Relaxed structures: Fd-3m Y2Ti2O7(110) on Fd-3m Lu2Ti2O7(110)

1 cell of Y2Ti2O7(110) on 1 of Lu2Ti2O7(110), with [1-10] along [1-10]; the film is strained by −1.4% and −1.4% in the plane and +1.2% along its normal. The learned potential PET-MAD placed the film on the substrate, for up to three pairs of terminations. DFT then relaxed up to 6 Å on each side of the interface, with the rest of the substrate held and the rest of the film rigid, and the same atoms of each slab alone.

The interface (24 Lu, 168 O, 48 Ti and 24 Y atoms), relaxed in r2SCAN+rVV10:
264
Lattice="7.0265 0 0 0 9.937 0 0 0 57.6" pbc="T T F"
O 1.916 7.409 7.224
O 5.103 7.409 7.22
Ti 3.511 8.386 7.517
Lu 7.025 8.839 7.553
O 2.132 9.895 7.693
O 4.899 9.895 7.696
O 0.001 0.979 8.659
O 3.514 1.992 9.029
O 7.024 4.833 9.04
Ti 1.836 1.094 9.138
Ti 5.19 1.095 9.137
O 3.51 5.107 9.159
Lu 1.76 6.287 9.197
Lu 5.262 6.286 9.198
O 3.513 7.898 9.241
O 7.024 7.701 9.261
O 1.466 2.564 10.466
O 5.559 2.562 10.472
Lu 3.515 3.628 10.624
Ti 0 3.838 10.598
O 1.921 9.927 10.587
O 5.104 9.928 10.586
Ti 3.514 8.68 11.066
O 1.419 5.017 11.232
O 5.603 5.015 11.228
Lu 0.001 8.559 11.171
O 2.077 7.5 11.3
O 4.949 7.501 11.303
O 3.513 2.57 12.616
O 7.024 0.06 12.739
Lu 1.696 1.398 12.671
Lu 5.332 1.404 12.667
O 0 2.934 12.661
O 3.515 5.457 12.743
Ti 1.768 6.138 12.714
Ti 5.266 6.137 12.715
O 0.001 7.045 12.736
O 3.51 9.61 12.653
O 1.467 4.968 14.172
O 5.559 4.968 14.172
O 2.046 7.453 14.172
O 4.981 7.453 14.172
Ti 0 3.726 14.461
Lu 3.513 3.726 14.461
Lu 0 8.695 14.461
Ti 3.513 8.695 14.461
O 2.046 0 14.751
O 4.981 0 14.751
O 1.467 2.484 14.751
O 5.559 2.484 14.751
O 0 0.409 16.218
Ti 1.757 1.242 16.218
Ti 5.27 1.242 16.218
O 3.513 2.075 16.218
O 0 4.559 16.218
O 3.513 4.968 16.218
Lu 1.757 6.211 16.218
Lu 5.27 6.211 16.218
O 0 7.453 16.218
O 3.513 7.862 16.218
O 2.046 0 17.685
O 4.981 0 17.685
O 1.467 2.484 17.685
O 5.559 2.484 17.685
Ti 0 3.726 17.975
Lu 3.513 3.726 17.975
Lu 0 8.695 17.975
Ti 3.513 8.695 17.975
O 1.467 4.968 18.264
O 5.559 4.968 18.264
O 2.046 7.453 18.264
O 4.981 7.453 18.264
O 0 0 19.731
Lu 1.757 1.242 19.731
Lu 5.27 1.242 19.731
O 3.513 2.484 19.731
O 0 2.893 19.731
O 3.513 5.378 19.731
Ti 1.757 6.211 19.731
Ti 5.27 6.211 19.731
O 0 7.044 19.731
O 3.513 9.528 19.731
O 1.467 4.968 21.199
O 5.559 4.968 21.199
O 2.046 7.453 21.199
O 4.981 7.453 21.199
Ti 0 3.726 21.488
Lu 3.513 3.726 21.488
Lu 0 8.695 21.488
Ti 3.513 8.695 21.488
O 2.046 0 21.777
O 4.981 0 21.777
O 1.467 2.484 21.777
O 5.559 2.484 21.777
O 0 0.409 23.245
Ti 1.761 1.24 23.241
Ti 5.268 1.241 23.242
O 3.513 2.075 23.245
O 7.026 4.558 23.247
O 3.514 4.973 23.24
Lu 1.761 6.216 23.243
Lu 5.272 6.209 23.242
O 0.001 7.449 23.239
O 3.513 7.863 23.247
O 2.052 0 24.708
O 1.462 2.483 24.715
O 5.563 2.483 24.717
O 4.974 9.935 24.706
Ti 0.001 3.724 25.003
Lu 3.518 3.745 25.003
Ti 3.515 8.69 25.014
Lu 7.025 8.699 24.983
O 1.477 4.964 25.281
O 5.549 4.965 25.281
O 2.043 7.454 25.288
O 4.984 7.455 25.289
O 0 0.035 26.705
Lu 1.76 1.255 26.726
Lu 5.267 1.256 26.737
O 3.513 2.486 26.742
O 0.001 7.023 26.745
O 0.001 2.889 26.769
O 3.514 5.356 26.766
Ti 1.764 6.198 26.756
Ti 5.274 6.2 26.759
O 3.514 9.549 26.769
O 1.442 4.96 28.213
O 5.584 4.96 28.214
O 2.085 7.45 28.205
O 4.941 7.45 28.206
Ti 0.002 3.703 28.54
Lu 3.514 3.687 28.516
Y 0.003 8.722 28.51
Ti 3.514 8.712 28.539
O 2.05 0.01 28.835
O 4.978 0.011 28.834
O 1.491 2.489 28.82
O 5.535 2.488 28.816
O 0.001 0.469 30.319
Ti 1.766 1.248 30.314
Ti 5.269 1.247 30.315
O 3.514 2.057 30.306
O 0 4.505 30.325
O 3.513 4.912 30.259
Y 1.759 6.198 30.292
Y 5.268 6.197 30.293
O 0 7.471 30.302
O 3.514 7.897 30.326
O 2.073 0.006 31.783
O 4.953 0.005 31.78
O 1.445 2.481 31.793
O 5.583 2.481 31.792
Ti 0.002 3.725 32.123
Y 3.514 3.729 32.102
Y 0 8.686 32.111
Ti 3.514 8.692 32.119
O 1.452 4.973 32.434
O 5.575 4.973 32.433
O 2.065 7.453 32.444
O 4.961 7.453 32.444
Y 1.758 1.242 33.911
Y 5.27 1.244 33.916
O 3.513 2.51 33.909
O 0 2.933 33.918
O 3.514 5.412 33.913
Ti 1.761 6.21 33.912
Ti 5.273 6.21 33.912
O 0 7.007 33.914
O 3.514 9.494 33.916
O 0 9.915 33.909
O 1.447 4.975 35.392
O 5.579 4.973 35.391
O 2.068 7.447 35.391
O 4.96 7.447 35.39
Ti 0.001 3.729 35.716
Y 3.513 3.727 35.715
Y 0 8.693 35.713
Ti 3.513 8.694 35.712
O 2.065 0.003 36.036
O 4.96 0.004 36.036
O 1.447 2.481 36.039
O 5.583 2.481 36.038
O 0 0.449 37.519
Ti 1.756 1.24 37.517
Ti 5.271 1.242 37.517
O 3.513 2.034 37.517
O 0 4.517 37.519
O 3.513 4.948 37.518
Y 1.757 6.213 37.519
Y 5.27 6.211 37.518
O 0 7.475 37.519
O 3.514 7.909 37.519
O 2.066 0.005 38.999
O 4.96 0.007 39
O 1.446 2.479 38.998
O 5.581 2.479 38.999
Ti 0 3.726 39.32
Y 3.513 3.725 39.321
Y 0 8.696 39.323
Ti 3.515 8.697 39.324
O 1.447 4.972 39.644
O 5.578 4.972 39.644
O 2.07 7.449 39.646
O 4.96 7.45 39.647
Y 1.756 1.243 41.126
Y 5.271 1.244 41.127
O 3.513 2.506 41.127
O 0.001 2.94 41.127
O 3.513 5.418 41.127
Ti 1.757 6.211 41.125
Ti 5.269 6.209 41.125
O 0 7.002 41.125
O 3.513 9.486 41.127
O 0 9.916 41.126
O 1.447 4.975 42.608
O 5.579 4.973 42.607
O 2.068 7.447 42.607
O 4.96 7.447 42.606
Ti 0.001 3.729 42.932
Y 3.513 3.727 42.931
Y 0 8.693 42.929
Ti 3.513 8.694 42.928
O 2.065 0.003 43.252
O 4.96 0.004 43.252
O 1.447 2.481 43.255
O 5.583 2.481 43.254
O 0.002 0.489 44.704
Ti 1.76 1.166 44.717
Ti 5.278 1.166 44.717
O 3.514 2.046 44.7
O 3.513 5.003 44.7
O 3.514 7.93 44.737
O 7.025 4.596 44.764
Y 1.81 6.356 44.758
Y 5.218 6.353 44.755
O 7.026 7.554 44.803
O 2.089 0.048 46.217
O 4.937 0.047 46.214
O 1.426 2.513 46.161
O 5.602 2.513 46.164
Y 3.515 3.587 46.328
Ti 0.002 3.696 46.387
Y 0.001 8.669 46.783
Ti 3.516 8.813 46.841
O 1.554 4.965 46.878
O 5.47 4.965 46.877
O 2.071 7.527 46.972
O 4.958 7.527 46.973
O 3.512 2.781 48.311
O 0.003 2.975 48.259
Ti 1.671 6.095 48.306
Ti 5.356 6.094 48.307
O 7.026 0.131 48.384
Y 1.754 1.331 48.365
Y 5.274 1.334 48.369
O 0.001 6.98 48.421
O 3.515 9.761 48.43
O 3.514 5.973 48.771
O 1.385 5.008 49.801
O 5.646 5.008 49.799
Ti 0.004 3.51 49.981
Y 3.514 3.982 50.036
O 1.56 2.519 50.345
O 5.468 2.524 50.343

The strained slab of Fd-3m Y2Ti2O7(110) alone (84 O, 24 Ti and 24 Y atoms), relaxed in r2SCAN+rVV10:
132
Lattice="7.0265 0 0 0 9.937 0 0 0 35.84" pbc="T T F"
O 1.962 7.485 6.91
O 5.066 7.484 6.909
Y 7.025 8.966 7.21
Ti 3.514 8.473 7.263
O 2.124 0.032 7.466
O 4.902 0.034 7.465
O 0 0.994 8.482
O 3.513 2.017 8.847
O 0 4.797 8.827
Ti 1.846 1.13 8.947
Ti 5.181 1.13 8.947
O 3.513 5.098 8.873
Y 1.761 6.302 8.885
Y 5.266 6.302 8.886
O 0 7.746 8.934
O 3.513 7.94 8.99
O 1.448 2.55 10.29
O 5.579 2.55 10.291
Ti 0 3.843 10.42
O 1.96 9.926 10.371
O 5.067 9.927 10.371
Y 3.513 3.712 10.485
Y 0 8.56 10.912
Ti 3.514 8.666 10.854
O 1.43 5.007 11.034
O 5.597 5.007 11.034
O 2.088 7.476 11.08
O 4.94 7.476 11.08
O 0 0.032 12.546
Y 1.704 1.386 12.489
Y 5.324 1.388 12.488
O 3.513 2.578 12.451
O 0.001 2.962 12.509
O 3.514 5.442 12.538
Ti 1.761 6.137 12.527
Ti 5.269 6.137 12.527
O 0 7.009 12.541
O 3.513 9.558 12.483
O 1.447 4.974 13.992
O 5.579 4.971 13.991
O 2.068 7.446 13.991
O 4.96 7.446 13.99
Ti 0.002 3.727 14.316
Y 3.514 3.726 14.315
Y 0 8.692 14.313
Ti 3.514 8.693 14.312
O 2.065 0.002 14.636
O 4.96 0.002 14.636
O 1.447 2.48 14.639
O 5.583 2.479 14.638
O 0 0.448 16.119
Ti 1.756 1.239 16.117
Ti 5.271 1.241 16.117
O 3.513 2.032 16.117
O 0 4.516 16.119
O 3.514 4.946 16.118
Y 1.758 6.211 16.119
Y 5.27 6.21 16.118
O 0 7.473 16.119
O 3.515 7.907 16.119
O 2.066 0.003 17.599
O 4.961 0.005 17.6
O 1.447 2.477 17.598
O 5.582 2.477 17.599
Ti 0 3.724 17.92
Y 3.513 3.723 17.921
Y 0 8.694 17.923
Ti 3.515 8.696 17.924
O 1.447 4.971 18.244
O 5.578 4.97 18.244
O 2.07 7.447 18.246
O 4.96 7.448 18.247
Y 1.757 1.241 19.726
Y 5.271 1.242 19.727
O 3.513 2.505 19.727
O 0.002 2.938 19.727
O 3.513 5.416 19.727
Ti 1.758 6.209 19.725
Ti 5.269 6.207 19.725
O 0 7.001 19.725
O 3.513 9.484 19.727
O 0 9.915 19.726
O 1.447 4.974 21.208
O 5.579 4.971 21.207
O 2.068 7.446 21.207
O 4.96 7.446 21.206
Ti 0.002 3.727 21.532
Y 3.514 3.726 21.531
Y 0 8.692 21.529
Ti 3.514 8.693 21.528
O 2.065 0.002 21.852
O 4.96 0.002 21.852
O 1.447 2.48 21.855
O 5.583 2.479 21.854
O 0.002 0.487 23.304
Ti 1.76 1.164 23.317
Ti 5.278 1.164 23.317
O 3.514 2.044 23.299
O 3.513 5.002 23.3
O 3.514 7.928 23.337
O 7.025 4.595 23.364
Y 1.81 6.355 23.358
Y 5.218 6.352 23.355
O -0.001 7.553 23.402
O 2.089 0.046 24.817
O 4.937 0.046 24.814
O 1.426 2.511 24.761
O 5.602 2.511 24.764
Y 3.515 3.586 24.928
Ti 0.002 3.694 24.987
Y 0.002 8.667 25.383
Ti 3.516 8.812 25.441
O 1.554 4.963 25.478
O 5.47 4.963 25.477
O 2.071 7.525 25.573
O 4.958 7.525 25.573
O 3.512 2.78 26.91
O 0.003 2.973 26.859
Ti 1.671 6.093 26.906
Ti 5.356 6.092 26.907
O -0.001 0.129 26.984
Y 1.754 1.33 26.965
Y 5.274 1.333 26.969
O 0.001 6.979 27.021
O 3.515 9.76 27.03
O 3.515 5.971 27.371
O 1.385 5.007 28.401
O 5.646 5.007 28.399
Ti 0.004 3.509 28.581
Y 3.514 3.98 28.636
O 1.56 2.518 28.945
O 5.469 2.523 28.943
